Relaxed point defects in SrBi2O4 (C2/m)

Each is one defect in a periodic cell, named by the atoms that it adds and removes. Nearby atoms may have rearranged, and its site needn't be the most stable one. Unless it was free, the lattice is the bulk crystal's, which may come from another functional.

Sc in place of one Sr atom (Bi16O32ScSr7, charge +1), loosely relaxed in r2SCAN+rVV10:
56
Lattice="0.4813 -8.6559 -5.9718 -0.4813 -8.6559 5.9718 -9.1273 -2.164 -6.1495" pbc="T T T"
Sr -3.932 -8.714 -7.667
Bi -7.118 -15.168 -7.158
Bi -7.119 -10.826 -7.211
Bi -7.123 -6.471 -7.179
O -5.096 -6.534 -7.072
O -5.124 -10.813 -6.904
O -7.246 -4.298 -6.555
O -7.217 -12.999 -6.517
O -7.286 -8.64 -6.541
O -1.357 -10.826 -5.632
O -8.161 -2.157 -5.336
O -3.535 -12.943 -5.206
O -3.55 -8.692 -5.205
O -7.595 -10.813 -5.076
O -7.281 -15.193 -4.987
O -7.276 -6.443 -5.004
Bi -1.528 -8.657 -4.941
Sr -4.643 -15.055 -4.573
Sr -4.641 -6.588 -4.586
Bi -7.736 -17.427 -4.468
Sr -4.707 -10.813 -4.508
Bi -7.798 -8.635 -4.454
Bi -7.751 -4.216 -4.483
Bi -7.774 -12.995 -4.439
O -5.872 -17.94 -3.74
O -5.885 -3.708 -3.745
O -5.947 -12.886 -3.497
O -5.984 -8.749 -3.5
O -3.215 -2.179 -2.767
O -3.137 -15.082 -2.649
O -3.161 -6.522 -2.647
O -3.232 -10.826 -2.465
Bi -1.349 -15.129 -1.667
Bi -1.322 -10.823 -1.694
Bi -1.36 -6.528 -1.688
Sr -4.423 -4.277 -1.703
Bi -1.369 -2.156 -1.747
Sr -4.415 -12.96 -1.556
Sr -4.427 -8.682 -1.553
Bi -7.581 -10.813 -1.274
O -1.754 -17.314 -1.146
O -1.719 -8.689 -1.054
O -5.572 -6.458 -1.082
O -1.685 -4.332 -1.139
O -1.696 -12.963 -1.041
O -7.688 -8.681 -0.559
O -5.657 -10.827 -0.538
O -1.992 -15.13 0.387
O -2.029 -6.516 0.361
O -1.569 -10.822 0.459
O -4.009 -12.729 0.913
O -4.011 -8.926 0.911
Bi -2.013 -4.341 1.016
Bi -1.982 -12.953 1.109
Bi -1.981 -8.689 1.099
Sc -5.038 -10.824 1.463

Sc in place of one Sr atom (Bi16O32ScSr7, charge +1), relaxed in HSE06:
56
Lattice="0.4813 -8.6559 -5.9718 -0.4813 -8.6559 5.9718 -9.1273 -2.164 -6.1495" pbc="T T T"
O -7.651 -10.816 -11.255
Sr -3.957 -8.716 -7.661
Bi -7.135 -15.162 -7.106
Bi -7.153 -10.827 -7.149
Bi -7.142 -6.479 -7.125
O -5.129 -6.534 -7.041
O -5.165 -10.814 -6.88
O -7.264 -13 -6.484
O -7.33 -8.643 -6.502
O -7.28 -4.303 -6.527
O -1.323 -10.824 -5.674
O -3.495 -12.941 -5.228
O -3.517 -8.692 -5.229
O -7.277 -15.197 -4.954
O -7.598 -10.815 -5.035
Bi -1.504 -8.66 -4.995
O -7.275 -6.446 -4.97
Sr -4.618 -15.041 -4.574
Sr -4.622 -6.601 -4.584
Sr -4.677 -10.814 -4.506
Bi -7.73 -4.218 -4.458
Bi -7.713 -17.427 -4.44
Bi -7.755 -12.995 -4.408
Bi -7.773 -8.638 -4.416
O -5.848 -17.927 -3.755
O -5.862 -3.721 -3.766
O -5.917 -12.887 -3.534
O -5.949 -8.752 -3.526
O -3.254 -2.176 -2.743
O -3.175 -15.092 -2.624
O -3.196 -6.518 -2.622
O -3.253 -10.823 -2.439
Bi -1.397 -2.155 -1.786
Bi -1.375 -15.129 -1.701
Bi -1.345 -10.821 -1.719
Bi -1.382 -6.525 -1.723
Sr -4.452 -4.274 -1.7
Sr -4.439 -12.961 -1.565
Sr -4.448 -8.681 -1.557
O -1.738 -17.313 -1.176
Bi -7.605 -10.815 -1.216
O -1.681 -4.329 -1.177
O -1.691 -12.962 -1.078
O -1.709 -8.684 -1.088
O -5.604 -6.46 -1.054
O -5.682 -10.826 -0.516
O -7.73 -8.682 -0.531
O -1.982 -6.514 0.331
O -1.95 -15.126 0.357
O -1.539 -10.82 0.421
O -3.977 -12.716 0.885
O -3.979 -8.934 0.884
Bi -1.963 -8.694 1.044
Bi -1.981 -4.336 0.958
Bi -1.964 -12.946 1.051
Sc -5.036 -10.823 1.463

Sc in place of one Sr atom (Bi16O32ScSr7, atomic moments summing to 0.6 μB), loosely relaxed in HSE06:
56
Lattice="0.4813 -8.6559 -5.9718 -0.4813 -8.6559 5.9718 -9.1273 -2.164 -6.1495" pbc="T T T"
O -7.667 -10.819 -11.243
Sr -3.934 -8.716 -7.673
Bi -7.153 -10.829 -7.152
Bi -7.152 -15.155 -7.105
Bi -7.159 -6.484 -7.127
O -5.138 -6.542 -7.044
O -5.158 -10.815 -6.892
O -7.29 -12.998 -6.481
O -7.373 -8.644 -6.498
O -7.327 -4.309 -6.524
O -1.265 -10.825 -5.71
O -3.477 -12.934 -5.24
O -3.501 -8.701 -5.241
O -7.573 -10.814 -5.03
Bi -1.473 -8.669 -5.009
O -7.287 -6.452 -4.966
O -7.286 -15.195 -4.949
Sr -4.628 -15.011 -4.581
Sr -4.626 -6.628 -4.592
Sr -4.684 -10.814 -4.515
Bi -7.727 -17.42 -4.424
Bi -7.771 -12.989 -4.387
Bi -7.786 -8.642 -4.397
Bi -7.741 -4.226 -4.439
O -5.865 -3.726 -3.758
O -5.858 -17.933 -3.75
O -5.907 -12.898 -3.54
O -5.935 -8.742 -3.543
O -3.268 -2.168 -2.757
O -3.196 -15.098 -2.627
O -3.211 -6.512 -2.628
O -3.288 -10.821 -2.437
Bi -1.372 -2.15 -1.851
Bi -1.349 -10.817 -1.778
Bi -1.375 -6.536 -1.759
Bi -1.369 -15.124 -1.741
Sr -4.429 -4.275 -1.713
Sr -4.443 -12.958 -1.558
Sr -4.45 -8.685 -1.553
O -1.712 -17.311 -1.201
Bi -7.64 -10.817 -1.207
O -1.664 -4.336 -1.212
O -1.706 -12.958 -1.107
O -1.718 -8.69 -1.114
O -5.613 -6.457 -1.058
O -5.706 -10.83 -0.518
O -7.778 -8.678 -0.529
O -1.903 -15.125 0.336
O -1.937 -6.515 0.314
O -1.502 -10.822 0.387
O -3.975 -12.704 0.884
O -3.981 -8.949 0.881
Bi -1.953 -4.33 0.925
Bi -1.949 -12.944 1.029
Bi -1.95 -8.705 1.031
Sc -5.047 -10.821 1.461
